Relaxed structures from a DFT study of these cases:
- bis(cyclopentadienyl)dimethylhafnium adsorbed on β-Si3N4(0001) with 6.0 OH and 6.0 NH per nm²
- the reaction O-H* + HfCp2Me2 → O-Hf(C5H5)2Me* + CH4 (HfCp2Me2 = bis(cyclopentadienyl)dimethylhafnium) on β-Si3N4(0001) with 6.0 OH and 6.0 NH per nm²
- the reaction O-H* + HfCp2Me2 → O-Hf(C5H5)Me2* + CpH (HfCp2Me2 = bis(cyclopentadienyl)dimethylhafnium) on β-Si3N4(0001) with 6.0 OH and 6.0 NH per nm²

They can include metastable forms and reference structures, such as a clean host or a free molecule. Learned potentials proposed many of the starting structures, and made any amorphous part.

A slab (C11H48HfN60O9Si45), relaxed in r2SCAN+rVV10 with the first 60 atoms held:
174
Lattice="13.1581 0 0 -6.5791 11.3953 0 0 0 30" pbc="T T F"
H 10.907 0.976 6
H 6.859 1.361 6
H 1.971 1.461 6
H 4.328 4.775 6
H 0.28 5.159 6
H 8.55 5.26 6
H -2.251 8.573 6
H 6.859 8.958 6
H 1.971 9.058 6
H 4.546 1.866 6.36
H -0.657 2.727 6.36
H 9.268 3.005 6.359
H -2.033 5.664 6.36
H 5.922 6.525 6.36
H 2.69 6.803 6.359
H 4.546 9.463 6.36
H -0.657 10.323 6.36
H -3.89 10.602 6.359
N 8.772 0 7.197
Si 10.487 0.212 7.197
Si 7.731 1.378 7.197
Si 1.52 2.207 7.197
N -0.203 2.392 7.197
N 4.609 2.426 7.197
N 8.752 2.779 7.197
N 2.193 3.798 7.197
Si 3.908 4.011 7.197
Si 1.152 5.177 7.197
Si 8.099 6.006 7.197
N -1.97 6.225 7.197
N 6.376 6.19 7.197
N 2.173 6.577 7.197
N -4.386 7.597 7.197
Si -2.672 7.809 7.197
Si 7.731 8.975 7.197
Si 1.52 9.804 7.197
N -0.203 9.989 7.197
N 4.609 10.023 7.197
N -4.406 10.375 7.197
N 4.386 0 8.649
N 10.985 1.02 8.649
N 1.97 1.372 8.649
N 6.782 1.406 8.649
Si 5.059 1.591 8.649
Si -1.152 2.42 8.649
Si 9.251 3.586 8.649
N -2.193 3.798 8.649
N 4.406 4.818 8.649
N 0.203 5.205 8.649
N 8.549 5.171 8.649
Si -1.52 5.39 8.649
Si 5.427 6.218 8.649
Si 2.672 7.384 8.649
N 4.386 7.597 8.649
N -2.173 8.617 8.649
N 1.97 8.969 8.649
N 6.782 9.003 8.649
Si 5.059 9.188 8.649
Si -1.152 10.017 8.649
Si -3.908 11.183 8.649
N 8.771 0.001 10.122
Si 10.492 0.198 10.098
Si 7.738 1.391 10.097
Si 1.512 2.209 10.114
N -0.216 2.392 10.102
N 4.611 2.409 10.099
N 8.766 2.788 10.097
N 2.194 3.801 10.117
Si 3.913 3.998 10.096
Si 1.162 5.19 10.092
Si 8.084 6.007 10.097
N -1.971 6.207 10.094
N 6.358 6.19 10.099
N 2.187 6.591 10.098
N -4.385 7.595 10.115
Si -2.667 7.797 10.098
Si 7.739 8.983 10.096
Si 1.501 9.808 10.098
N -0.225 9.996 10.103
N 4.614 10.005 10.1
N -4.401 10.393 10.107
N 10.996 0.993 11.549
N 6.795 1.432 11.549
N 4.417 4.794 11.547
N 0.214 5.232 11.534
N 8.52 5.167 11.546
N 1.944 8.977 11.548
N 6.792 8.978 11.536
N 1.956 1.398 11.584
Si 5.071 1.584 11.56
Si -1.158 2.399 11.564
Si 9.248 3.601 11.558
Si -1.507 5.382 11.552
Si 5.416 6.205 11.562
Si 2.666 7.408 11.558
N -2.166 8.591 11.55
Si 5.081 9.181 11.562
Si -1.174 10.004 11.568
Si -3.934 11.205 11.579
N 4.376 0.002 11.67
N -2.189 3.792 11.656
N 4.384 7.595 11.663
N -4.475 10.337 12.941
Si 10.472 0.22 13.016
Si 7.733 1.362 13.011
N -0.172 2.421 12.983
N 4.56 2.446 12.971
N 8.766 2.731 12.965
Si 3.879 4.025 13.006
Si 1.146 5.171 12.993
Si 8.113 6.005 13.014
N -2.029 6.231 12.951
N 6.406 6.201 12.975
N 2.176 6.541 12.963
Si -2.695 7.818 13.016
Si 7.723 8.943 13.005
Si 1.538 9.815 13.015
N -0.164 10.016 12.966
N 4.573 10.044 12.964
Si 1.535 2.21 13.075
N 2.182 3.816 13.133
N 8.767 7.585 13.138
N 8.772 0.003 13.151
H 4.076 1.823 13.617
H 9.544 2.627 13.618
H -0.486 3.157 13.614
H -2.498 5.611 13.611
H 2.946 6.448 13.624
H 6.113 6.93 13.626
H 4.142 9.422 13.646
H -0.473 10.707 13.648
H -4.123 10.695 13.821
H 11.854 1.402 14.212
H 5.995 1.976 14.156
H 8.458 4.217 14.221
H 5.256 5.203 14.231
H -0.591 5.791 14.161
H 1.861 8.038 14.248
O 10.934 1.1 14.312
O 6.738 1.362 14.306
O 4.344 4.877 14.324
O 0.146 5.165 14.284
O 8.633 5.169 14.317
O -2.194 8.607 14.343
H -1.281 8.925 14.273
O 6.75 8.855 14.316
O 2.057 8.986 14.322
H 6.081 9.555 14.336
O 2.027 1.445 14.411
H -2.174 11.263 14.77
H 2.223 4.362 15.752
C -2.435 11.33 15.815
H -0.267 3.367 15.909
H -3.748 9.564 16.087
H 7.137 10.339 16.128
H 12.603 0.322 16.24
Hf 2.096 1.286 16.431
H 5.217 1.774 16.489
C -3.279 10.441 16.502
C 0.515 3.233 16.637
C 1.819 3.775 16.561
C -6.217 11.278 16.648
C 4.546 0.957 16.709
C 2.523 3.38 17.717
H 6.722 11.014 17.688
C -3.385 10.893 17.841
C 0.408 2.519 17.851
H 3.545 3.635 17.949
C 3.983 0.656 17.975
H -0.465 1.991 18.197
C 1.646 2.604 18.519
H -3.965 10.422 18.62
H 4.125 1.227 18.877
H 1.881 2.156 19.473

A slab (C7H46HfN60O9Si45), relaxed in r2SCAN+rVV10 with the first 60 atoms held:
168
Lattice="13.1581 0 0 -6.5791 11.3953 0 0 0 30" pbc="T T F"
H 10.907 0.976 6
H 6.859 1.361 6
H 1.971 1.461 6
H 4.328 4.775 6
H 0.28 5.159 6
H 8.55 5.26 6
H -2.251 8.573 6
H 6.859 8.958 6
H 1.971 9.058 6
H 4.546 1.866 6.36
H -0.657 2.727 6.36
H 9.268 3.005 6.359
H -2.033 5.664 6.36
H 5.922 6.525 6.36
H 2.69 6.803 6.359
H 4.546 9.463 6.36
H -0.657 10.323 6.36
H -3.89 10.602 6.359
N 8.772 0 7.197
Si 10.487 0.212 7.197
Si 7.731 1.378 7.197
Si 1.52 2.207 7.197
N -0.203 2.392 7.197
N 4.609 2.426 7.197
N 8.752 2.779 7.197
N 2.193 3.798 7.197
Si 3.908 4.011 7.197
Si 1.152 5.177 7.197
Si 8.099 6.006 7.197
N -1.97 6.225 7.197
N 6.376 6.19 7.197
N 2.173 6.577 7.197
N -4.386 7.597 7.197
Si -2.672 7.809 7.197
Si 7.731 8.975 7.197
Si 1.52 9.804 7.197
N -0.203 9.989 7.197
N 4.609 10.023 7.197
N -4.406 10.375 7.197
N 4.386 0 8.649
N 10.985 1.02 8.649
N 1.97 1.372 8.649
N 6.782 1.406 8.649
Si 5.059 1.591 8.649
Si -1.152 2.42 8.649
Si 9.251 3.586 8.649
N -2.193 3.798 8.649
N 4.406 4.818 8.649
N 0.203 5.205 8.649
N 8.549 5.171 8.649
Si -1.52 5.39 8.649
Si 5.427 6.218 8.649
Si 2.672 7.384 8.649
N 4.386 7.597 8.649
N -2.173 8.617 8.649
N 1.97 8.969 8.649
N 6.782 9.003 8.649
Si 5.059 9.188 8.649
Si -1.152 10.017 8.649
Si -3.908 11.183 8.649
N 8.773 0.002 10.119
Si 10.493 0.199 10.099
Si 7.74 1.391 10.099
Si 1.505 2.21 10.097
N -0.22 2.399 10.099
N 4.614 2.406 10.102
N 8.767 2.79 10.098
N 2.193 3.798 10.121
Si 3.914 3.995 10.099
Si 1.161 5.19 10.097
Si 8.082 6.007 10.097
N -1.966 6.21 10.101
N 6.357 6.195 10.101
N 2.187 6.59 10.101
N 8.769 7.596 10.117
Si -2.669 7.799 10.102
Si 7.739 8.986 10.097
Si 1.508 9.807 10.098
N -0.219 9.989 10.1
N 4.616 10.006 10.1
N -4.394 10.387 10.098
N 11.001 0.995 11.549
N 1.941 1.373 11.548
N 4.415 4.792 11.549
N 0.219 5.225 11.547
N 8.52 5.17 11.546
N 1.971 8.984 11.544
N 6.798 9.026 11.549
N 6.801 1.43 11.551
Si 5.082 1.582 11.566
Si -1.164 2.408 11.561
Si 9.244 3.601 11.562
Si -1.501 5.389 11.564
Si 5.413 6.202 11.564
Si 2.665 7.405 11.565
N -2.179 8.597 11.558
Si 5.077 9.184 11.564
Si -1.159 9.995 11.567
Si -3.91 11.2 11.557
N -2.193 3.801 11.663
N 4.388 7.595 11.666
N -2.192 11.392 11.665
N -0.14 9.995 12.931
Si 10.479 0.225 13.019
Si 7.73 1.349 13.02
Si 1.535 2.217 13.012
N -0.168 2.423 12.968
N 4.57 2.447 12.968
N 8.76 2.728 12.965
Si 3.89 4.022 13.017
Si 1.153 5.156 13.012
Si 8.114 6.011 13.01
N -2.01 6.242 12.977
N 6.41 6.21 12.972
N 2.171 6.533 12.965
Si -2.682 7.824 13.029
Si 7.733 8.949 13.01
Si 1.543 9.816 13.012
N 4.579 10.042 12.976
N -4.397 10.328 12.968
N 8.785 0.001 13.147
N 2.193 3.795 13.149
N 8.768 7.589 13.128
H 4.101 1.828 13.628
H 9.531 2.635 13.626
H -0.468 3.144 13.624
H -2.499 5.616 13.618
H 6.105 6.92 13.636
H 4.104 9.422 13.633
H -3.614 10.23 13.612
H 2.922 6.473 13.651
H -0.58 10.376 13.76
H 1.869 0.411 14.176
H 11.855 1.412 14.236
H 8.459 4.227 14.229
H -0.577 5.741 14.196
H 6.026 9.556 14.234
O 10.942 1.093 14.322
O 6.772 1.347 14.339
O 2.044 1.361 14.308
H 6.052 1.993 14.264
O 4.347 4.885 14.324
O 0.156 5.11 14.305
H 5.265 5.192 14.254
O 8.644 5.178 14.312
H 1.799 8.08 14.337
O -2.233 8.661 14.339
O 6.763 8.927 14.325
O 2.067 9.01 14.335
H 4.357 0.378 15.212
H -0.107 6.771 16.229
C -2.146 11.303 16.181
Hf -2.029 8.804 16.289
H -3.517 6.524 16.504
H 0.052 11.178 16.491
H 0.736 8.267 16.656
H -4.279 10.975 16.738
C -0.191 7.704 16.8
H 8.543 7.86 16.823
C -0.946 10.991 16.861
C -3.61 7.481 17.037
C -3.231 10.884 16.985
H -0.228 7.417 17.859
H -3.561 7.267 18.109
C -1.291 10.394 18.096
C -2.702 10.327 18.173
H -0.594 10.035 18.837
H -3.278 9.913 18.986

A slab (C7H46HfN60O9Si45), relaxed in r2SCAN+rVV10 with the first 60 atoms held:
168
Lattice="13.1581 0 0 -6.5791 11.3953 0 0 0 30" pbc="T T F"
H 10.907 0.976 6
H 6.859 1.361 6
H 1.971 1.461 6
H 4.328 4.775 6
H 0.28 5.159 6
H 8.55 5.26 6
H -2.251 8.573 6
H 6.859 8.958 6
H 1.971 9.058 6
H 4.546 1.866 6.36
H -0.657 2.727 6.36
H 9.268 3.005 6.359
H -2.033 5.664 6.36
H 5.922 6.525 6.36
H 2.69 6.803 6.359
H 4.546 9.463 6.36
H -0.657 10.323 6.36
H -3.89 10.602 6.359
N 8.772 0 7.197
Si 10.487 0.212 7.197
Si 7.731 1.378 7.197
Si 1.52 2.207 7.197
N -0.203 2.392 7.197
N 4.609 2.426 7.197
N 8.752 2.779 7.197
N 2.193 3.798 7.197
Si 3.908 4.011 7.197
Si 1.152 5.177 7.197
Si 8.099 6.006 7.197
N -1.97 6.225 7.197
N 6.376 6.19 7.197
N 2.173 6.577 7.197
N -4.386 7.597 7.197
Si -2.672 7.809 7.197
Si 7.731 8.975 7.197
Si 1.52 9.804 7.197
N -0.203 9.989 7.197
N 4.609 10.023 7.197
N -4.406 10.375 7.197
N 4.386 0 8.649
N 10.985 1.02 8.649
N 1.97 1.372 8.649
N 6.782 1.406 8.649
Si 5.059 1.591 8.649
Si -1.152 2.42 8.649
Si 9.251 3.586 8.649
N -2.193 3.798 8.649
N 4.406 4.818 8.649
N 0.203 5.205 8.649
N 8.549 5.171 8.649
Si -1.52 5.39 8.649
Si 5.427 6.218 8.649
Si 2.672 7.384 8.649
N 4.386 7.597 8.649
N -2.173 8.617 8.649
N 1.97 8.969 8.649
N 6.782 9.003 8.649
Si 5.059 9.188 8.649
Si -1.152 10.017 8.649
Si -3.908 11.183 8.649
N 8.772 0.003 10.119
Si 10.493 0.201 10.099
Si 7.739 1.392 10.1
Si 1.505 2.209 10.099
N -0.221 2.4 10.1
N 4.613 2.405 10.102
N 8.767 2.791 10.099
N 2.193 3.798 10.122
Si 3.914 3.994 10.098
Si 1.16 5.189 10.099
Si 8.084 6.006 10.097
N -1.964 6.211 10.103
N 6.358 6.192 10.099
N 2.188 6.588 10.099
N 8.769 7.596 10.117
Si -2.67 7.798 10.104
Si 7.739 8.987 10.095
Si 1.508 9.808 10.095
N -0.219 9.99 10.1
N 4.616 10.008 10.098
N -4.396 10.388 10.098
N 10.998 0.998 11.55
N 8.523 5.171 11.546
N 1.977 8.983 11.536
N 6.798 9.022 11.543
N 1.941 1.376 11.551
N 6.798 1.427 11.551
Si 5.078 1.578 11.566
Si -1.164 2.41 11.564
Si 9.246 3.6 11.564
N 4.417 4.79 11.55
N 0.221 5.231 11.553
Si -1.501 5.394 11.57
Si 5.416 6.2 11.562
Si 2.673 7.406 11.556
N -2.185 8.6 11.559
Si 5.078 9.185 11.56
Si -1.162 9.994 11.565
Si -3.916 11.199 11.562
N -2.192 3.804 11.667
N 4.392 7.595 11.661
N -2.197 11.389 11.662
N -0.138 9.982 12.922
Si 10.475 0.225 13.018
Si 7.725 1.347 13.022
Si 1.537 2.219 13.016
N -0.165 2.425 12.97
N 4.566 2.439 12.97
N 8.76 2.724 12.963
Si 3.894 4.016 13.017
Si 1.156 5.162 13.018
Si 8.115 6.011 13.009
N 6.411 6.212 12.969
N -2.007 6.251 12.982
N 2.188 6.534 12.966
Si -2.679 7.834 13.037
Si 7.726 8.945 13.007
Si 1.545 9.813 13.003
N 4.574 10.044 12.969
N -4.414 10.329 12.969
N 2.195 3.8 13.149
N 8.77 7.59 13.139
N 2.201 11.393 13.153
H 4.107 1.816 13.635
H 9.527 2.636 13.629
H -0.474 3.133 13.636
H -2.475 5.626 13.639
H 2.967 6.431 13.618
H 6.109 6.931 13.627
H 4.102 9.423 13.627
H -3.645 10.25 13.633
H -0.608 10.234 13.782
H 1.851 0.437 14.244
H 6.03 1.99 14.239
H 8.446 4.223 14.231
H 5.269 5.198 14.24
H -0.556 5.763 14.24
H 1.891 8.015 14.173
H 6.011 9.543 14.229
O 10.934 1.09 14.324
O 2.056 1.383 14.322
O 6.765 1.364 14.339
H 11.852 1.397 14.257
O 4.354 4.884 14.321
O 0.181 5.135 14.327
O 8.63 5.174 14.313
O -2.226 8.686 14.343
O 6.731 8.895 14.301
O 2.068 8.965 14.301
H -0.042 10.991 15.854
H -3.117 6.108 16.145
Hf -2.17 8.683 16.317
H -4.914 8.848 16.287
H 0.955 8.566 16.436
H -4.333 10.498 16.533
H -1.419 5.958 16.644
C -0.353 10.348 16.666
C -2.337 6.541 16.785
C -4.168 9.452 16.819
C 0.181 9.075 16.989
C -1.334 10.663 17.637
H 4.641 0.163 17.662
H -2.651 6.382 17.823
H -4.389 9.388 17.889
C -0.462 8.614 18.163
C -1.395 9.597 18.561
H -0.279 7.673 18.657
H -2.067 9.53 19.404
